Relaxed point defects in HfZr2Se6 (P-3m1)

Each is one defect in a periodic cell, named by the atoms that it adds and removes. Nearby atoms may have rearranged, and its site needn't be the most stable one. Unless it was free, the lattice is the bulk crystal's, which may come from another functional.

One Zr vacancy (Hf7Se42Zr13, charge -2), relaxed in r2SCAN+rVV10:
62
Lattice="7.5514 6.5397 0 9.4393 -3.2699 0 3.7757 0 -18.5739" pbc="T T T"
Hf 3.789 0.016 -18.542
Hf 7.56 0.023 -18.545
Hf 11.341 0.02 -18.541
Hf 15.118 0.016 -18.545
Hf 9.449 3.283 -18.542
Hf 13.221 3.286 -18.543
Hf 17 3.289 -18.547
Se 9.447 -1.078 -17.003
Se 13.221 -1.077 -17.006
Se 7.555 2.192 -17.013
Se 11.331 2.199 -17.009
Se 15.108 2.191 -17.014
Se 18.888 2.194 -17.005
Se 13.222 5.458 -17.01
Se 5.871 1.118 -14.164
Se 9.443 1.091 -13.985
Se 13.177 1.112 -14.003
Se 17.088 1.237 -13.944
Se 11.314 4.305 -13.931
Se 15.258 4.296 -13.894
Se 11.788 -2.266 -13.321
Zr 15.121 -0.074 -12.662
Zr 7.432 0.028 -12.406
Zr 11.201 0.176 -12.373
Zr 13.203 3.388 -12.427
Zr 9.48 3.397 -12.347
Zr 16.987 3.226 -12.058
Se 13.048 -1.563 -11.408
Se 7.418 2.171 -10.866
Se 5.75 -1.159 -10.811
Se 14.992 1.983 -10.835
Se 9.423 -1.015 -10.746
Se 11.353 2.192 -10.746
Se 9.319 5.284 -10.612
Se 11.319 -2.157 -7.792
Se 5.649 1.105 -7.802
Se 9.427 1.113 -7.786
Se 13.203 1.101 -7.79
Se 7.55 4.37 -7.791
Se 11.312 4.375 -7.783
Se 15.078 4.384 -7.804
Zr 3.757 0.005 -6.223
Zr 7.538 0.007 -6.23
Zr 11.305 0.013 -6.215
Zr 5.654 3.275 -6.23
Zr 9.417 3.283 -6.212
Zr 13.199 3.28 -6.227
Zr 16.965 3.275 -6.244
Se 5.648 -1.083 -4.639
Se 9.419 -1.089 -4.64
Se 3.759 2.185 -4.638
Se 7.527 2.18 -4.629
Se 11.312 2.188 -4.631
Se 15.084 2.184 -4.643
Se 9.416 5.464 -4.634
Se 7.562 -2.155 -1.524
Se 1.898 1.112 -1.527
Se 5.676 1.109 -1.525
Se 9.45 1.109 -1.526
Se 13.228 1.118 -1.525
Se 7.556 4.385 -1.525
Se 11.339 4.386 -1.524

One Zr vacancy (Hf7Se42Zr13), loosely relaxed in r2SCAN+rVV10:
62
Lattice="7.5514 6.5397 0 9.4393 -3.2699 0 3.7757 0 -18.5739" pbc="T T T"
Hf 13.215 -3.262 -18.554
Hf 7.549 0.005 -18.55
Hf 11.324 0.011 -18.553
Hf 15.099 0.013 -18.556
Hf 9.442 3.277 -18.551
Hf 16.992 3.276 -18.553
Hf 13.212 3.277 -18.548
Se 9.439 -1.089 -17.001
Se 13.211 -1.084 -17.014
Se 7.542 2.184 -17.005
Se 11.323 2.181 -17.007
Se 15.099 2.182 -17.005
Se 18.878 2.181 -17.009
Se 13.211 5.451 -17.005
Se 5.66 1.137 -13.964
Se 9.319 1.135 -13.955
Se 11.329 -2.136 -13.927
Se 13.203 1.068 -13.925
Se 17.024 1.161 -13.941
Se 11.298 4.291 -13.922
Se 15.158 4.392 -13.89
Zr 15.218 0.129 -12.478
Zr 11.139 0.167 -12.519
Se 3.777 0.793 -12.403
Zr 13.184 3.374 -12.427
Zr 9.522 3.425 -12.292
Zr 7.449 0.012 -12.205
Zr 16.992 3.315 -12.201
Se 5.688 -1.095 -10.762
Se 11.332 2.144 -10.786
Se 15.041 2.125 -10.777
Se 7.441 2.24 -10.764
Se 9.454 5.549 -10.779
Se 9.538 -1.026 -10.75
Se 11.355 -2.15 -7.739
Se 5.676 1.115 -7.744
Se 9.459 1.115 -7.733
Se 13.233 1.101 -7.741
Se 7.576 4.384 -7.74
Se 11.346 4.379 -7.733
Se 15.121 4.384 -7.744
Zr 3.793 0.014 -6.158
Zr 7.564 0.017 -6.167
Zr 11.339 0.018 -6.152
Zr 5.682 3.286 -6.16
Zr 9.453 3.289 -6.159
Zr 13.233 3.283 -6.165
Zr 17.006 3.287 -6.169
Se 5.677 -1.082 -4.586
Se 9.447 -1.081 -4.585
Se 3.789 2.191 -4.582
Se 7.56 2.187 -4.583
Se 11.342 2.194 -4.582
Se 15.117 2.192 -4.586
Se 9.449 5.465 -4.584
Se 7.552 -2.166 -1.523
Se 1.892 1.103 -1.52
Se 5.662 1.103 -1.521
Se 9.44 1.106 -1.523
Se 13.219 1.104 -1.521
Se 7.553 4.372 -1.522
Se 11.329 4.374 -1.519

One Zr vacancy (Hf7Se42Zr13, charge -1, atomic moments summing to 0.6 μB), relaxed in r2SCAN+rVV10:
62
Lattice="7.5514 6.5397 0 9.4393 -3.2699 0 3.7757 0 -18.5739" pbc="T T T"
Hf 13.23 -3.251 -18.552
Hf 7.563 0.022 -18.553
Hf 11.338 0.018 -18.555
Hf 15.115 0.016 -18.556
Hf 9.45 3.287 -18.557
Hf 13.225 3.287 -18.559
Hf 16.999 3.289 -18.556
Se 9.45 -1.079 -17.008
Se 13.219 -1.077 -17.016
Se 7.56 2.197 -17.022
Se 11.333 2.197 -17.02
Se 15.107 2.19 -17.021
Se 18.888 2.196 -17.012
Se 13.224 5.456 -17.019
Se 5.863 1.132 -14.166
Se 9.482 1.134 -13.987
Se 13.162 1.103 -13.995
Se 17.093 1.21 -13.938
Se 15.25 4.294 -13.919
Se 11.328 4.359 -13.866
Se 11.79 -2.271 -13.358
Zr 15.121 -0.069 -12.646
Zr 7.463 0.043 -12.464
Zr 11.208 0.167 -12.351
Zr 13.229 3.354 -12.425
Zr 9.457 3.381 -12.29
Zr 16.98 3.225 -12.1
Se 13.043 -1.614 -11.424
Se 5.714 -1.126 -10.867
Se 7.404 2.154 -10.86
Se 9.384 -1.02 -10.763
Se 15.012 1.998 -10.823
Se 11.366 2.184 -10.732
Se 9.314 5.31 -10.621
Se 11.317 -2.159 -7.783
Se 5.646 1.109 -7.792
Se 9.426 1.112 -7.78
Se 13.201 1.097 -7.779
Se 7.542 4.37 -7.773
Se 11.317 4.373 -7.773
Se 15.086 4.372 -7.791
Zr 3.756 0.007 -6.213
Zr 7.535 0.006 -6.22
Zr 11.303 0.01 -6.205
Zr 5.646 3.277 -6.205
Zr 9.42 3.28 -6.203
Zr 13.199 3.278 -6.21
Zr 16.971 3.275 -6.218
Se 5.647 -1.082 -4.632
Se 9.414 -1.089 -4.631
Se 3.754 2.182 -4.626
Se 7.528 2.176 -4.629
Se 11.312 2.185 -4.624
Se 15.084 2.187 -4.628
Se 9.418 5.459 -4.627
Se 7.563 -2.157 -1.53
Se 1.901 1.112 -1.532
Se 5.676 1.111 -1.532
Se 9.449 1.11 -1.533
Se 13.228 1.118 -1.531
Se 7.559 4.387 -1.531
Se 11.342 4.388 -1.531

One Zr vacancy (Hf7Se42Zr13), loosely relaxed in HSE06:
62
Lattice="7.5514 6.5397 0 9.4393 -3.2699 0 3.7757 0 -18.5739" pbc="T T T"
Hf 13.213 -3.263 -18.552
Hf 11.323 0.008 -18.551
Hf 15.098 0.011 -18.554
Hf 16.993 3.277 -18.554
Hf 7.549 0.001 -18.549
Hf 9.444 3.275 -18.548
Hf 13.212 3.278 -18.547
Se 9.438 -1.093 -17.005
Se 13.21 -1.087 -17.019
Se 7.543 2.179 -17.013
Se 11.324 2.179 -17.012
Se 15.101 2.181 -17.017
Se 18.874 2.179 -17.015
Se 13.21 5.45 -17.013
Se 11.346 -2.122 -13.897
Se 5.654 1.129 -13.949
Se 9.291 1.148 -13.926
Se 13.204 1.059 -13.905
Se 17.019 1.176 -13.922
Se 11.304 4.296 -13.883
Se 15.179 4.381 -13.864
Zr 15.226 0.124 -12.476
Zr 11.127 0.193 -12.523
Se 3.799 0.829 -12.439
Zr 13.189 3.363 -12.425
Zr 9.517 3.438 -12.278
Zr 7.449 -0.012 -12.191
Zr 17.004 3.308 -12.171
Se 5.704 -1.128 -10.78
Se 9.55 -1.001 -10.76
Se 11.326 2.146 -10.796
Se 15.039 2.115 -10.793
Se 7.44 2.229 -10.786
Se 9.444 5.546 -10.792
Se 11.346 -2.155 -7.729
Se 5.682 1.115 -7.726
Se 9.461 1.116 -7.731
Se 13.232 1.11 -7.726
Se 7.572 4.385 -7.732
Se 11.344 4.383 -7.727
Se 15.12 4.386 -7.732
Zr 3.789 0.015 -6.167
Zr 7.57 0.018 -6.172
Zr 11.336 0.015 -6.161
Zr 5.683 3.288 -6.166
Zr 9.45 3.288 -6.169
Zr 13.229 3.288 -6.171
Zr 17.002 3.284 -6.173
Se 5.675 -1.078 -4.611
Se 9.446 -1.084 -4.605
Se 3.787 2.192 -4.607
Se 7.561 2.187 -4.604
Se 11.337 2.193 -4.608
Se 15.112 2.192 -4.607
Se 9.445 5.46 -4.607
Se 7.554 -2.165 -1.515
Se 1.892 1.102 -1.509
Se 5.662 1.103 -1.511
Se 9.437 1.107 -1.513
Se 13.22 1.102 -1.51
Se 7.553 4.373 -1.512
Se 11.329 4.373 -1.511

One Zr vacancy (Hf7Se42Zr13, charge -1, atomic moments summing to 0.6 μB), relaxed in HSE06:
62
Lattice="7.5514 6.5397 0 9.4393 -3.2699 0 3.7757 0 -18.5739" pbc="T T T"
Hf 3.794 0.019 -18.555
Hf 7.566 0.023 -18.557
Hf 11.341 0.023 -18.557
Hf 15.119 0.021 -18.56
Hf 9.453 3.292 -18.562
Hf 13.232 3.288 -18.56
Hf 17.004 3.287 -18.559
Se 9.452 -1.079 -17.024
Se 13.225 -1.075 -17.031
Se 7.564 2.197 -17.038
Se 11.338 2.201 -17.03
Se 15.114 2.192 -17.03
Se 18.892 2.196 -17.023
Se 13.228 5.459 -17.031
Se 5.869 1.158 -14.201
Se 13.158 1.103 -14.003
Se 9.483 1.188 -13.968
Se 17.135 1.211 -13.89
Se 15.294 4.249 -13.924
Se 11.354 4.415 -13.759
Se 11.788 -2.258 -13.321
Zr 15.135 -0.076 -12.671
Zr 7.469 0.029 -12.556
Zr 11.199 0.168 -12.359
Zr 13.279 3.298 -12.436
Zr 9.445 3.38 -12.194
Zr 16.992 3.22 -12.066
Se 13.027 -1.571 -11.426
Se 5.607 -1.109 -11.01
Se 7.387 2.111 -10.9
Se 9.333 -0.994 -10.795
Se 15.01 1.975 -10.836
Se 11.396 2.154 -10.729
Se 9.302 5.312 -10.58
Se 11.312 -2.162 -7.763
Se 5.643 1.106 -7.772
Se 9.422 1.105 -7.757
Se 13.2 1.097 -7.758
Se 7.532 4.365 -7.754
Se 11.312 4.372 -7.756
Se 15.082 4.372 -7.771
Zr 3.754 0.006 -6.209
Zr 7.526 0.006 -6.213
Zr 11.303 0.008 -6.201
Zr 5.642 3.274 -6.198
Zr 9.415 3.279 -6.201
Zr 13.193 3.275 -6.206
Zr 16.969 3.273 -6.215
Se 5.638 -1.091 -4.64
Se 9.408 -1.092 -4.644
Se 3.749 2.178 -4.635
Se 7.527 2.174 -4.636
Se 11.305 2.183 -4.635
Se 15.081 2.182 -4.638
Se 9.415 5.455 -4.638
Se 7.568 -2.152 -1.521
Se 1.904 1.115 -1.526
Se 5.681 1.118 -1.526
Se 9.452 1.114 -1.527
Se 13.231 1.119 -1.53
Se 7.569 4.387 -1.527
Se 11.346 4.388 -1.526

One Zr vacancy (Hf7Se42Zr13, charge -2), relaxed in HSE06:
62
Lattice="7.5514 6.5397 0 9.4393 -3.2699 0 3.7757 0 -18.5739" pbc="T T T"
Hf 3.789 0.018 -18.536
Hf 7.56 0.022 -18.542
Hf 11.343 0.02 -18.536
Hf 15.119 0.017 -18.542
Hf 9.452 3.28 -18.539
Hf 13.222 3.288 -18.538
Hf 17.002 3.288 -18.545
Se 9.445 -1.078 -17.013
Se 13.227 -1.077 -17.011
Se 7.557 2.19 -17.018
Se 11.334 2.195 -17.011
Se 15.11 2.192 -17.019
Se 18.887 2.189 -17.014
Se 13.223 5.461 -17.014
Se 5.888 1.133 -14.158
Se 9.438 1.103 -13.969
Se 13.182 1.114 -13.99
Se 17.082 1.252 -13.924
Se 11.301 4.263 -13.929
Se 15.257 4.286 -13.874
Se 11.782 -2.252 -13.307
Zr 15.129 -0.078 -12.668
Zr 7.436 0.023 -12.404
Zr 11.204 0.19 -12.38
Zr 13.202 3.389 -12.424
Zr 9.476 3.397 -12.35
Zr 16.984 3.228 -12.045
Se 13.036 -1.546 -11.422
Se 14.988 1.979 -10.86
Se 7.412 2.17 -10.881
Se 5.788 -1.173 -10.819
Se 9.43 -1.001 -10.757
Se 11.345 2.199 -10.753
Se 9.304 5.283 -10.627
Se 11.314 -2.162 -7.78
Se 5.652 1.104 -7.785
Se 9.429 1.11 -7.777
Se 13.201 1.104 -7.776
Se 7.548 4.373 -7.78
Se 11.309 4.377 -7.775
Se 15.082 4.379 -7.786
Zr 3.754 0.006 -6.229
Zr 7.537 0.006 -6.234
Zr 11.304 0.008 -6.221
Zr 5.652 3.277 -6.232
Zr 9.417 3.28 -6.219
Zr 13.195 3.281 -6.23
Zr 16.965 3.272 -6.241
Se 5.645 -1.083 -4.658
Se 9.416 -1.092 -4.657
Se 3.758 2.184 -4.655
Se 7.526 2.177 -4.651
Se 11.309 2.184 -4.65
Se 15.08 2.184 -4.66
Se 9.415 5.459 -4.654
Se 7.565 -2.154 -1.513
Se 1.898 1.113 -1.515
Se 5.679 1.109 -1.513
Se 9.452 1.114 -1.513
Se 13.229 1.117 -1.514
Se 7.561 4.386 -1.514
Se 11.339 4.386 -1.514

One interstitial Zr atom (Hf7Se42Zr15, charge +4), relaxed in r2SCAN+rVV10:
64
Lattice="7.5514 6.5397 0 9.4393 -3.2699 0 3.7757 0 -18.5739" pbc="T T T"
Hf 7.553 0.012 -18.571
Se 9.44 -1.088 -17.032
Se 13.212 -1.09 -17.049
Se 7.548 2.19 -17.032
Se 11.323 2.186 -17.036
Se 15.102 2.186 -17.036
Se 18.881 2.185 -17.042
Se 13.21 5.454 -17.038
Se 11.302 -2.126 -14.105
Se 5.712 1.143 -14.098
Se 9.444 1.118 -14.068
Se 13.225 1.062 -14.058
Se 11.336 4.343 -14.088
Se 15.065 4.416 -14.052
Se 17.049 1.144 -14.031
Zr 3.781 0.029 -12.717
Zr 11.281 0.026 -12.504
Zr 7.576 0.062 -12.493
Zr 15.197 0.065 -12.516
Zr 9.468 3.242 -12.479
Zr 13.207 3.189 -12.523
Zr 16.914 3.369 -12.523
Se 5.632 -1.072 -10.896
Se 9.43 -1.064 -10.885
Se 13.222 -1.099 -10.884
Se 7.559 2.204 -10.882
Se 11.343 2.179 -10.88
Se 15.108 2.206 -10.901
Se 9.466 5.492 -10.898
Zr 3.779 0.019 -9.291
Se 11.361 -2.169 -7.688
Se 5.644 1.079 -7.688
Se 9.442 1.098 -7.685
Se 13.203 1.128 -7.7
Se 7.546 4.368 -7.708
Se 11.325 4.4 -7.698
Se 15.12 4.375 -7.701
Zr 7.634 -0.058 -6.061
Zr 11.338 0.112 -6.061
Zr 9.345 3.242 -6.073
Zr 16.964 3.238 -6.093
Zr 5.641 3.332 -6.105
Zr 13.269 3.284 -6.083
Zr 3.776 0.004 -5.868
Se 7.496 2.163 -4.55
Se 5.695 -1.105 -4.482
Se 9.48 -1.118 -4.534
Se 3.773 2.228 -4.498
Se 11.323 2.244 -4.536
Se 15.099 2.182 -4.515
Se 9.397 5.432 -4.491
Se 7.553 -2.162 -1.553
Se 9.44 1.107 -1.552
Se 13.223 1.104 -1.551
Se 7.556 4.371 -1.558
Se 1.897 1.107 -1.548
Se 5.662 1.106 -1.548
Se 11.331 4.381 -1.54
Hf 9.442 -3.262 -0.017
Hf 7.551 0.013 -0.008
Hf 11.324 0.015 -0.01
Hf 5.666 3.28 -0.007
Hf 9.443 3.278 -0.004
Hf 13.215 3.279 -0.006

One interstitial Zr atom (Hf7Se42Zr15, charge +2), relaxed in r2SCAN+rVV10:
64
Lattice="7.5514 6.5397 0 9.4393 -3.2699 0 3.7757 0 -18.5739" pbc="T T T"
Se 9.436 -1.098 -17.038
Se 13.215 -1.094 -17.037
Se 7.546 2.174 -17.034
Se 11.325 2.174 -17.034
Se 15.101 2.173 -17.028
Se 18.876 2.173 -17.034
Se 13.216 5.445 -17.032
Se 11.314 -2.184 -14.032
Se 5.669 1.099 -14.012
Se 9.433 1.081 -14.012
Se 13.211 1.056 -13.998
Se 17.035 1.114 -14.004
Se 11.317 4.342 -14.026
Se 15.064 4.386 -14.003
Zr 3.776 -0.003 -12.51
Zr 15.191 0.033 -12.476
Zr 13.196 3.193 -12.453
Zr 16.923 3.336 -12.475
Zr 7.555 0.039 -12.445
Zr 11.293 -0.021 -12.445
Zr 9.47 3.225 -12.445
Se 15.116 2.165 -10.86
Se 5.683 -1.14 -10.814
Se 9.426 -1.092 -10.842
Se 13.204 -1.059 -10.826
Se 7.554 2.172 -10.838
Se 11.32 2.173 -10.839
Se 9.404 5.438 -10.83
Zr 3.777 0 -9.287
Se 11.31 -2.129 -7.759
Se 13.235 1.099 -7.752
Se 5.705 1.102 -7.748
Se 9.43 1.1 -7.713
Se 11.348 4.325 -7.75
Se 7.547 4.368 -7.744
Se 15.118 4.355 -7.74
Zr 7.619 -0.076 -6.103
Zr 3.781 0.003 -6.071
Zr 11.364 0.084 -6.128
Zr 9.351 3.239 -6.104
Zr 16.987 3.228 -6.133
Zr 5.633 3.316 -6.135
Zr 13.256 3.283 -6.134
Se 9.492 -1.115 -4.584
Se 3.792 2.192 -4.551
Se 7.508 2.151 -4.58
Se 11.332 2.22 -4.58
Se 15.115 2.185 -4.563
Se 9.44 5.444 -4.569
Se 5.674 -1.093 -4.547
Se 9.442 1.097 -1.551
Se 13.219 1.096 -1.551
Se 7.555 -2.174 -1.543
Se 1.889 1.096 -1.547
Se 5.667 1.098 -1.548
Se 7.557 4.363 -1.546
Se 11.33 4.365 -1.547
Hf 3.778 0.002 -0.007
Hf 7.551 0.002 -0.004
Hf 11.328 0.003 -0.008
Hf 5.663 3.27 -0.004
Hf 9.442 3.269 0
Hf 13.215 3.266 -0.004
Hf 7.551 6.537 0

One interstitial Zr atom (Hf7Se42Zr15, charge +3, atomic moments summing to 0.6 μB), relaxed in r2SCAN+rVV10:
64
Lattice="7.5514 6.5397 0 9.4393 -3.2699 0 3.7757 0 -18.5739" pbc="T T T"
Se 9.437 -1.086 -17.038
Se 13.216 -1.085 -17.043
Se 7.548 2.188 -17.034
Se 11.324 2.185 -17.039
Se 15.103 2.184 -17.034
Se 18.878 2.184 -17.038
Se 13.213 5.457 -17.037
Se 11.308 -2.15 -14.068
Se 5.685 1.127 -14.056
Se 11.325 4.353 -14.068
Se 9.437 1.114 -14.043
Se 13.218 1.071 -14.024
Se 17.047 1.134 -14.025
Se 15.067 4.411 -14.026
Zr 3.778 0.015 -12.618
Zr 11.285 0.011 -12.479
Zr 7.568 0.061 -12.472
Zr 15.201 0.056 -12.502
Zr 9.473 3.246 -12.465
Zr 13.197 3.205 -12.492
Zr 16.92 3.354 -12.503
Se 5.662 -1.095 -10.858
Se 9.425 -1.075 -10.87
Se 13.213 -1.068 -10.865
Se 7.562 2.201 -10.864
Se 11.331 2.182 -10.864
Se 15.106 2.194 -10.889
Se 9.43 5.474 -10.861
Zr 3.778 0.017 -9.293
Se 11.333 -2.143 -7.726
Se 5.678 1.099 -7.726
Se 9.437 1.107 -7.696
Se 13.216 1.124 -7.719
Se 7.546 4.373 -7.722
Se 11.333 4.371 -7.722
Se 15.122 4.38 -7.719
Zr 7.622 -0.052 -6.082
Zr 11.348 0.099 -6.094
Zr 9.346 3.247 -6.085
Zr 16.976 3.243 -6.113
Zr 5.636 3.326 -6.121
Zr 13.263 3.296 -6.108
Zr 3.78 0.017 -5.967
Se 9.478 -1.106 -4.559
Se 7.5 2.168 -4.561
Se 11.331 2.234 -4.563
Se 5.686 -1.087 -4.512
Se 3.782 2.22 -4.52
Se 15.107 2.188 -4.543
Se 9.421 5.446 -4.533
Se 7.555 -2.163 -1.551
Se 9.443 1.108 -1.551
Se 13.22 1.109 -1.553
Se 7.556 4.374 -1.551
Se 1.891 1.107 -1.55
Se 5.667 1.108 -1.548
Se 11.332 4.379 -1.545
Hf 9.439 -3.261 -0.009
Hf 3.777 0.014 -0.004
Hf 7.553 0.011 -0.008
Hf 11.328 0.014 -0.011
Hf 5.662 3.282 -0.007
Hf 9.444 3.28 -0.003
Hf 13.217 3.279 -0.006

One interstitial Zr atom (Hf7Se42Zr15, charge +4), relaxed in HSE06:
64
Lattice="7.5514 6.5397 0 9.4393 -3.2699 0 3.7757 0 -18.5739" pbc="T T T"
Hf 7.554 0.011 -18.572
Se 13.211 -1.088 -17.052
Se 9.442 -1.088 -17.037
Se 7.549 2.189 -17.037
Se 11.324 2.187 -17.039
Se 15.103 2.185 -17.041
Se 18.88 2.185 -17.046
Se 13.209 5.454 -17.044
Se 11.295 -2.133 -14.075
Se 5.714 1.144 -14.072
Se 11.336 4.343 -14.067
Se 13.22 1.05 -14.024
Se 9.446 1.123 -14.044
Se 17.062 1.141 -13.999
Se 15.058 4.426 -14.021
Zr 3.782 0.028 -12.724
Zr 11.274 0.018 -12.492
Zr 7.58 0.066 -12.48
Zr 15.202 0.065 -12.504
Zr 9.475 3.241 -12.464
Zr 13.205 3.184 -12.514
Zr 16.903 3.366 -12.509
Se 5.619 -1.066 -10.897
Se 9.426 -1.071 -10.893
Se 13.22 -1.113 -10.886
Se 7.564 2.207 -10.893
Se 11.349 2.165 -10.891
Se 15.098 2.202 -10.909
Se 9.479 5.506 -10.9
Zr 3.778 0.019 -9.292
Se 11.375 -2.173 -7.689
Se 5.631 1.069 -7.685
Se 9.447 1.102 -7.678
Se 13.198 1.133 -7.689
Se 7.545 4.371 -7.699
Se 11.324 4.416 -7.699
Se 15.122 4.375 -7.695
Zr 7.645 -0.062 -6.075
Zr 11.336 0.118 -6.071
Zr 9.339 3.24 -6.084
Zr 16.964 3.238 -6.106
Zr 5.64 3.335 -6.12
Zr 13.274 3.288 -6.096
Zr 3.773 0.005 -5.861
Se 9.486 -1.126 -4.562
Se 7.486 2.159 -4.583
Se 11.325 2.254 -4.566
Se 5.701 -1.102 -4.509
Se 3.773 2.234 -4.524
Se 15.101 2.182 -4.541
Se 9.392 5.429 -4.514
Se 7.557 4.373 -1.552
Se 7.552 -2.159 -1.549
Se 1.897 1.107 -1.542
Se 5.663 1.108 -1.542
Se 9.441 1.108 -1.546
Se 13.222 1.104 -1.546
Se 11.331 4.38 -1.537
Hf 9.44 -3.261 -0.015
Hf 7.551 0.015 -0.008
Hf 11.324 0.014 -0.009
Hf 5.666 3.281 -0.007
Hf 9.443 3.279 -0.004
Hf 13.216 3.279 -0.006

One interstitial Zr atom (Hf7Se42Zr15, charge +3, atomic moments summing to 0.6 μB), relaxed in HSE06:
64
Lattice="7.5514 6.5397 0 9.4393 -3.2699 0 3.7757 0 -18.5739" pbc="T T T"
Se 9.439 -1.086 -17.042
Se 13.214 -1.084 -17.047
Se 7.549 2.187 -17.041
Se 11.324 2.186 -17.043
Se 15.103 2.185 -17.041
Se 18.879 2.185 -17.042
Se 13.213 5.456 -17.043
Se 11.315 -2.148 -14.043
Se 5.686 1.125 -14.032
Se 9.44 1.11 -14.025
Se 13.215 1.057 -14.006
Se 17.052 1.138 -13.991
Se 11.327 4.36 -14.032
Se 15.059 4.416 -14.001
Zr 3.78 0.022 -12.592
Zr 11.282 0.009 -12.468
Zr 7.568 0.062 -12.461
Zr 15.196 0.053 -12.491
Zr 9.473 3.24 -12.454
Zr 13.197 3.193 -12.484
Zr 16.919 3.362 -12.492
Se 5.652 -1.098 -10.859
Se 9.427 -1.071 -10.875
Se 13.209 -1.072 -10.857
Se 7.557 2.197 -10.872
Se 11.331 2.178 -10.87
Se 15.109 2.192 -10.898
Se 9.438 5.475 -10.862
Zr 3.778 0.017 -9.293
Se 11.342 -2.141 -7.726
Se 5.671 1.097 -7.724
Se 9.436 1.111 -7.688
Se 13.214 1.125 -7.713
Se 7.55 4.376 -7.715
Se 11.337 4.376 -7.73
Se 15.12 4.375 -7.713
Zr 7.628 -0.061 -6.092
Zr 11.346 0.11 -6.102
Zr 16.976 3.241 -6.124
Zr 5.635 3.332 -6.132
Zr 9.35 3.251 -6.097
Zr 13.266 3.296 -6.119
Zr 3.776 0.011 -5.994
Se 9.487 -1.115 -4.583
Se 3.779 2.214 -4.556
Se 7.495 2.164 -4.595
Se 11.332 2.246 -4.583
Se 15.105 2.192 -4.561
Se 9.421 5.448 -4.555
Se 5.68 -1.089 -4.542
Se 7.554 -2.161 -1.545
Se 1.893 1.108 -1.544
Se 5.667 1.11 -1.544
Se 9.443 1.109 -1.545
Se 13.22 1.108 -1.547
Se 7.556 4.376 -1.545
Se 11.332 4.378 -1.54
Hf 9.439 -3.259 -0.008
Hf 3.778 0.014 -0.005
Hf 7.552 0.013 -0.008
Hf 11.328 0.013 -0.009
Hf 5.664 3.283 -0.007
Hf 9.442 3.281 -0.004
Hf 13.217 3.279 -0.006

One interstitial Zr atom (Hf7Se42Zr15, charge +2), relaxed in HSE06:
64
Lattice="7.5514 6.5397 0 9.4393 -3.2699 0 3.7757 0 -18.5739" pbc="T T T"
Se 9.437 -1.098 -17.043
Se 13.215 -1.094 -17.043
Se 7.548 2.173 -17.042
Se 11.325 2.173 -17.04
Se 15.101 2.173 -17.036
Se 18.875 2.172 -17.039
Se 13.216 5.443 -17.039
Se 11.325 -2.181 -14.004
Se 13.207 1.047 -13.979
Se 5.659 1.09 -13.976
Se 9.437 1.082 -14
Se 17.043 1.117 -13.977
Se 11.322 4.354 -13.99
Se 15.057 4.393 -13.977
Zr 3.769 -0.001 -12.455
Zr 15.187 0.031 -12.469
Zr 16.926 3.341 -12.47
Zr 7.558 0.045 -12.436
Zr 11.288 -0.022 -12.438
Zr 9.473 3.223 -12.438
Zr 13.192 3.185 -12.446
Se 9.428 -1.095 -10.851
Se 15.119 2.163 -10.873
Se 5.677 -1.142 -10.815
Se 13.198 -1.056 -10.817
Se 7.551 2.173 -10.848
Se 11.316 2.17 -10.847
Se 9.399 5.434 -10.821
Zr 3.778 0 -9.291
Se 11.318 -2.132 -7.766
Se 5.706 1.107 -7.761
Se 11.352 4.327 -7.765
Se 9.428 1.104 -7.701
Se 13.228 1.1 -7.738
Se 7.556 4.359 -7.73
Se 15.12 4.365 -7.726
Zr 7.616 -0.07 -6.108
Zr 3.788 0.001 -6.123
Zr 11.359 0.08 -6.135
Zr 9.363 3.24 -6.111
Zr 16.989 3.22 -6.143
Zr 5.627 3.317 -6.142
Zr 13.26 3.289 -6.142
Se 5.67 -1.094 -4.574
Se 9.488 -1.124 -4.607
Se 3.786 2.183 -4.585
Se 7.504 2.158 -4.607
Se 11.341 2.217 -4.602
Se 15.111 2.186 -4.576
Se 9.449 5.448 -4.602
Se 7.556 -2.174 -1.537
Se 1.889 1.097 -1.54
Se 5.667 1.099 -1.541
Se 9.443 1.098 -1.543
Se 13.22 1.097 -1.544
Se 7.557 4.365 -1.539
Se 11.329 4.364 -1.54
Hf 3.777 0.001 -0.007
Hf 7.552 0.002 -0.004
Hf 11.329 0.002 -0.007
Hf 5.663 3.271 -0.003
Hf 9.441 3.269 0
Hf 13.215 3.267 -0.003
Hf 7.552 6.537 0.001
